Relaxed structures from a DFT study of these cases:
- p-toluidine adsorbed on amorphous Si3N4 with 4.3 NH2 and 4.3 NH per nm²
- the reaction toluidine → C7H8N* + H* (by N-H scission, opening one of the surface's Si-N bonds; toluidine = p-toluidine) on amorphous Si3N4 with 4.3 NH2 and 4.3 NH per nm²
- the reaction NH2* + toluidine → C7H8N* + NH3 (toluidine = p-toluidine) on amorphous Si3N4 with 4.3 NH2 and 4.3 NH per nm²

They can include metastable forms and reference structures, such as a clean host or a free molecule. Learned potentials proposed many of the starting structures, and made any amorphous part.

A slab (C7H34N46Si31), relaxed in r2SCAN+rVV10 with the first 39 atoms held:
118
Lattice="10.7284 0 0 0.5929 10.8538 0 0 0 30" pbc="T T F"
H 2.188 4.547 6
H 5.754 2.33 6.18
H 10.494 4.26 6.169
H 3.997 7.335 6.398
H 6.981 8.052 6.418
H 3.483 2.948 6.589
H 6.258 10.457 6.727
H 5.228 4.858 6.786
Si 1.007 4.578 6.898
H 1.956 8.568 7.009
H 10.335 1.802 7.178
N 3.734 6.919 7.282
Si 5.192 1.868 7.478
N 3.711 2.662 7.536
N 8.811 6.255 7.483
H 2.967 10.382 7.474
N 5.474 0.144 7.553
H 8.732 0.884 7.606
H 11.187 8.916 7.608
N 0.959 6.191 7.706
Si 7.428 7.49 7.714
N 8.138 0.096 7.828
Si 4.791 5.75 7.882
Si 2.231 7.385 7.867
N 10.335 8.554 8.019
N 1.193 3.546 8.276
Si 10.277 6.88 8.401
N 3.258 10.443 8.433
Si 10.619 2.415 8.501
N 6.178 6.616 8.522
Si 6.696 0.455 8.708
N 6.376 2.136 8.84
Si 2.89 3.427 8.774
Si 9.291 9.658 8.783
Si 8.696 4.95 8.914
N 7.897 8.588 8.904
N 9.094 3.269 8.985
N 3.942 4.813 9.137
N 2.371 7.853 9.543
Si 2.262 0.795 9.617
N 0.539 1.139 9.568
Si 3.487 9.26 9.627
Si 7.498 3.029 9.839
N 9.799 5.966 9.783
N 7.274 4.74 9.892
N 3.077 2.262 10
N 4.98 8.623 9.997
Si 6.639 8.917 10.04
Si 6.425 6.199 10.215
N 7.101 10.531 10.345
N 9.645 10.52 10.317
Si 3.917 5.096 10.823
N 3.434 10.559 10.803
Si 10.524 0.266 10.903
Si 1.965 7.065 11.104
N 7.036 7.589 11.098
N 5.013 6.281 11.249
N 2.295 5.34 11.277
Si 10.037 5.744 11.44
N 7.792 2.461 11.462
Si 8.424 10.337 11.512
Si 3.654 2.448 11.624
N 4.636 3.791 11.596
Si 4.703 7.942 11.613
N 0.967 9.68 11.612
N 10.525 4.109 11.791
N 11.111 7.051 11.76
N 3.037 7.99 12.144
N 4.742 1.271 12.249
N 10.479 1.355 12.283
Si 9.439 2.781 12.274
Si 4.384 10.702 12.257
Si 1.441 4.249 12.392
Si 10.638 8.573 12.425
N 8.959 8.861 12.375
Si 6.454 1.775 12.549
H 5.097 4.028 12.467
N 8.727 6.022 12.503
Si 7.92 7.506 12.541
N 2.225 2.696 12.588
N 5.269 9.276 12.581
Si 2.146 9.363 12.843
N 7.389 0.39 12.9
Si 1.277 1.383 13.227
H 8.584 5.32 13.221
N 2.951 10.827 13.306
H 5.761 9.113 13.454
H 7.867 10.679 13.729
N 6.213 2.851 13.855
N 9.041 3.279 13.894
N 0.861 8.809 13.874
N 1.356 4.895 13.99
N 7.037 7.629 14.033
H 1.241 5.896 14.073
H 6.905 3.518 14.155
H 9.849 3.698 14.349
H 6.407 6.868 14.259
H 5.36 2.845 14.39
H 8.613 2.593 14.503
H 2.032 4.559 14.663
H 0.95 8.173 14.651
N 0.796 1.723 14.846
H 7.615 7.817 14.842
H 3.469 1.686 14.973
H 10.542 1.674 15.06
C 2.986 2.157 15.821
C 1.586 2.192 15.884
H 4.835 2.631 16.785
C 3.752 2.685 16.854
C 1 2.754 17.027
H 10.645 2.792 17.1
C 1.778 3.271 18.048
C 3.173 3.257 17.985
H 5.063 3.826 18.838
H 1.289 3.703 18.916
C 4.005 3.814 19.103
H 3.71 4.836 19.352
H 3.9 3.22 20.015

A slab (C7H34N46Si31), relaxed in r2SCAN+rVV10 with the first 39 atoms held:
118
Lattice="10.7284 0 0 0.5929 10.8538 0 0 0 30" pbc="T T F"
H 2.188 4.547 6
H 5.754 2.33 6.18
H 10.494 4.26 6.169
H 3.997 7.335 6.398
H 6.981 8.052 6.418
H 3.483 2.948 6.589
H 6.258 10.457 6.727
H 5.228 4.858 6.786
Si 1.007 4.578 6.898
H 1.956 8.568 7.009
H 10.335 1.802 7.178
N 3.734 6.919 7.282
Si 5.192 1.868 7.478
N 3.711 2.662 7.536
N 8.811 6.255 7.483
H 2.967 10.382 7.474
N 5.474 0.144 7.553
H 8.732 0.884 7.606
H 11.187 8.916 7.608
N 0.959 6.191 7.706
Si 7.428 7.49 7.714
N 8.138 0.096 7.828
Si 4.791 5.75 7.882
Si 2.231 7.385 7.867
N 10.335 8.554 8.019
N 1.193 3.546 8.276
Si 10.277 6.88 8.401
N 3.258 10.443 8.433
Si 10.619 2.415 8.501
N 6.178 6.616 8.522
Si 6.696 0.455 8.708
N 6.376 2.136 8.84
Si 2.89 3.427 8.774
Si 9.291 9.658 8.783
Si 8.696 4.95 8.914
N 7.897 8.588 8.904
N 9.094 3.269 8.985
N 3.942 4.813 9.137
N 2.371 7.853 9.543
Si 2.262 0.795 9.617
N 0.539 1.139 9.567
Si 3.487 9.26 9.627
Si 7.498 3.029 9.839
N 9.799 5.966 9.783
N 7.274 4.739 9.892
N 3.076 2.262 9.999
N 4.98 8.623 9.998
Si 6.639 8.917 10.04
Si 6.425 6.199 10.215
N 7.101 10.531 10.346
N 9.645 10.52 10.317
Si 3.918 5.096 10.823
N 3.433 10.559 10.803
Si 10.524 0.266 10.903
Si 1.965 7.064 11.104
N 7.037 7.588 11.097
N 5.013 6.281 11.249
N 2.295 5.34 11.277
Si 10.036 5.744 11.44
N 7.792 2.46 11.461
Si 8.424 10.337 11.512
Si 3.654 2.448 11.624
N 4.636 3.791 11.596
Si 4.703 7.942 11.614
N 0.967 9.679 11.612
N 10.526 4.109 11.791
N 11.111 7.05 11.761
N 3.037 7.99 12.144
N 4.743 1.271 12.249
N 10.479 1.354 12.283
Si 9.439 2.78 12.274
Si 4.384 10.703 12.257
Si 1.442 4.249 12.392
Si 10.638 8.573 12.426
N 8.959 8.861 12.375
Si 6.455 1.776 12.547
H 5.099 4.023 12.467
N 8.725 6.021 12.503
Si 7.92 7.506 12.541
N 2.224 2.695 12.588
N 5.269 9.276 12.581
Si 2.146 9.363 12.843
N 7.389 0.39 12.9
Si 1.276 1.382 13.226
H 8.587 5.322 13.224
N 2.951 10.827 13.306
H 5.757 9.116 13.456
H 7.864 10.679 13.729
N 6.214 2.859 13.847
N 9.042 3.275 13.895
N 0.861 8.81 13.874
N 1.361 4.893 13.992
N 7.037 7.629 14.034
H 1.257 5.894 14.079
H 6.918 3.512 14.152
H 9.851 3.694 14.35
H 6.403 6.872 14.258
H 5.375 2.84 14.402
H 8.619 2.585 14.502
H 2.029 4.543 14.666
H 0.95 8.174 14.652
N 0.794 1.721 14.845
H 7.618 7.81 14.842
H 3.467 1.704 14.966
H 10.541 1.66 15.06
C 2.982 2.151 15.826
C 1.582 2.174 15.891
H 4.828 2.617 16.799
C 3.745 2.66 16.87
C 0.993 2.706 17.046
H 10.638 2.737 17.12
C 3.163 3.201 18.014
C 1.768 3.205 18.079
H 5.034 3.856 18.849
H 1.278 3.614 18.957
C 3.994 3.727 19.149
H 3.624 4.691 19.502
H 3.98 3.045 20.004

A slab (C7H37N47Si31), relaxed in r2SCAN+rVV10 with the first 39 atoms held:
122
Lattice="10.7284 0 0 0.5929 10.8538 0 0 0 30" pbc="T T F"
H 2.188 4.547 6
H 5.754 2.33 6.18
H 10.494 4.26 6.169
H 3.997 7.335 6.398
H 6.981 8.052 6.418
H 3.483 2.948 6.589
H 6.258 10.457 6.727
H 5.228 4.858 6.786
Si 1.007 4.578 6.898
H 1.956 8.568 7.009
H 10.335 1.802 7.178
N 3.734 6.919 7.282
Si 5.192 1.868 7.478
N 3.711 2.662 7.536
N 8.811 6.255 7.483
H 2.967 10.382 7.474
N 5.474 0.144 7.553
H 8.732 0.884 7.606
H 11.187 8.916 7.608
N 0.959 6.191 7.706
Si 7.428 7.49 7.714
N 8.138 0.096 7.828
Si 4.791 5.75 7.882
Si 2.231 7.385 7.867
N 10.335 8.554 8.019
N 1.193 3.546 8.276
Si 10.277 6.88 8.401
N 3.258 10.443 8.433
Si 10.619 2.415 8.501
N 6.178 6.616 8.522
Si 6.696 0.455 8.708
N 6.376 2.136 8.84
Si 2.89 3.427 8.774
Si 9.291 9.658 8.783
Si 8.696 4.95 8.914
N 7.897 8.588 8.904
N 9.094 3.269 8.985
N 3.942 4.813 9.137
N 2.371 7.853 9.543
Si 2.258 0.794 9.618
N 0.535 1.134 9.562
Si 3.483 9.263 9.631
Si 7.5 3.029 9.837
N 9.799 5.965 9.781
N 7.276 4.742 9.895
N 3.076 2.259 9.995
N 4.977 8.629 10.004
Si 6.638 8.917 10.037
Si 6.422 6.199 10.213
N 7.101 10.529 10.343
N 9.646 10.506 10.324
Si 3.925 5.089 10.827
N 3.418 10.558 10.814
Si 10.525 0.264 10.906
Si 1.967 7.062 11.103
N 7.038 7.586 11.092
N 5.012 6.284 11.249
N 2.301 5.338 11.287
Si 10.038 5.742 11.436
N 7.8 2.463 11.453
Si 8.419 10.33 11.517
Si 3.657 2.445 11.62
N 4.64 3.786 11.598
Si 4.699 7.945 11.616
N 0.957 9.677 11.626
N 10.517 4.108 11.783
N 11.109 7.049 11.75
N 3.033 7.987 12.148
N 4.741 1.265 12.241
N 10.497 1.356 12.276
Si 9.444 2.762 12.273
Si 4.378 10.704 12.269
Si 1.432 4.232 12.367
Si 10.63 8.562 12.424
N 8.948 8.851 12.398
Si 6.458 1.78 12.536
H 5.102 3.984 12.485
N 8.758 6.032 12.53
Si 7.905 7.493 12.542
N 2.223 2.697 12.574
N 5.265 9.274 12.592
Si 2.138 9.356 12.846
N 7.386 0.393 12.886
H 8.493 5.277 13.151
Si 1.283 1.387 13.257
N 2.942 10.815 13.331
H 5.741 9.13 13.476
H 7.865 10.723 13.742
N 6.215 2.922 13.794
N 9.078 3.223 13.906
N 0.855 8.783 13.881
N 1.299 4.83 14
H 6.207 6.833 14.023
N 6.956 7.518 14.004
H 7.056 3.369 14.141
H 0.921 5.768 14.07
H 9.842 3.754 14.313
H 8.815 2.477 14.542
H 2.163 4.795 14.529
H 5.641 2.595 14.561
H 0.977 8.097 14.613
H 7.512 7.367 14.837
N 0.88 1.658 14.919
H 0.714 2.628 15.162
H 9.881 9.953 15.218
H 1.617 1.303 15.517
H 7.5 9.512 15.544
H 10.014 0.512 15.706
N 9.857 10.703 15.895
C 7.442 10.506 15.976
H 5.307 10.465 16.063
C 8.032 0.374 16.204
C 5.608 0.193 16.276
H 3.744 2.614 16.254
C 5.479 1.463 16.841
C 7.906 1.641 16.799
H 8.804 2.206 17.031
C 4.128 2.06 17.119
C 6.658 2.161 17.108
H 3.397 1.284 17.355
H 6.6 3.144 17.568
H 4.162 2.755 17.959
